Relaxed structures: I4/mmm ZrAl3(101) on P-1 Mg2V2O7(001)

3 cells of ZrAl3(101) on 4 of Mg2V2O7(001), with [13-1] along [210]; the film is strained by +0.7% and −1.7% in the plane and +0.4% along its normal. The learned potential PET-MAD placed the film on the substrate, for up to three pairs of terminations. DFT then relaxed up to 6 Å on each side of the interface, with the rest of the substrate held and the rest of the film rigid, and the same atoms of each slab alone.

The strained slab of I4/mmm ZrAl3(101) alone (54 Al and 18 Zr atoms), relaxed in r2SCAN+rVV10:
72
Lattice="9.0616 5.3092 0 -1.5686 10.6184 0 0 0 24" pbc="T T F"
Al 7.373 5.704 6.478
Al 3.83 7.474 6.478
Al 0.286 9.244 6.478
Zr 0.997 1.4 6.765
Zr 6.516 8.479 6.765
Zr 2.972 10.248 6.765
Al 3.639 2.328 7.128
Al 0.095 4.098 7.128
Al 5.614 11.177 7.128
Zr 2.725 5.014 7.63
Zr -0.818 6.784 7.63
Zr 4.7 13.863 7.63
Al 5.407 6.141 8.244
Al 1.864 7.911 8.244
Al 7.382 14.99 8.244
Al 8.085 7.168 8.689
Al 4.541 8.938 8.689
Al 0.998 10.708 8.689
Al 1.694 2.852 9.108
Al 7.212 9.931 9.108
Al 3.668 11.701 9.108
Al 4.367 3.87 9.616
Al 0.823 5.639 9.616
Al 6.341 12.718 9.616
Al 7.004 4.844 10.129
Al 3.461 6.614 10.129
Al -0.082 8.383 10.129
Zr 0.653 0.671 10.687
Zr 6.171 7.75 10.687
Zr 2.627 9.52 10.687
Al -0.277 3.33 11.14
Al 5.241 10.409 11.14
Al 1.698 12.178 11.14
Zr 2.339 4.223 11.555
Zr 7.857 11.302 11.555
Zr 4.314 13.071 11.555
Al 5.039 5.325 12.104
Al 1.496 7.095 12.104
Al 7.014 14.174 12.104
Al 7.676 6.307 12.569
Al 4.133 8.077 12.569
Al 0.589 9.846 12.569
Al 1.296 2.034 13.095
Al 6.814 9.113 13.095
Al 3.27 10.883 13.095
Al 3.965 3.035 13.606
Al 0.422 4.804 13.606
Al 5.94 11.883 13.606
Al 6.614 4.026 14.06
Al 3.071 5.796 14.06
Al -0.472 7.566 14.06
Zr 5.767 6.898 14.511
Zr 2.223 8.668 14.511
Zr -1.32 10.438 14.511
Al 8.37 7.777 15.05
Al 4.826 9.547 15.05
Al 1.283 11.316 15.05
Zr 1.939 3.39 15.554
Zr 7.458 10.469 15.554
Zr 3.914 12.239 15.554
Al 4.663 4.539 15.943
Al 1.12 6.309 15.943
Al 6.638 13.388 15.943
Al 7.269 5.474 16.511
Al 3.726 7.244 16.511
Al 0.182 9.014 16.511
Al 0.814 1.061 17.081
Al 6.332 8.14 17.081
Al 2.788 9.91 17.081
Al -0.18 3.548 17.498
Al 5.338 10.627 17.498
Al 1.794 12.397 17.498
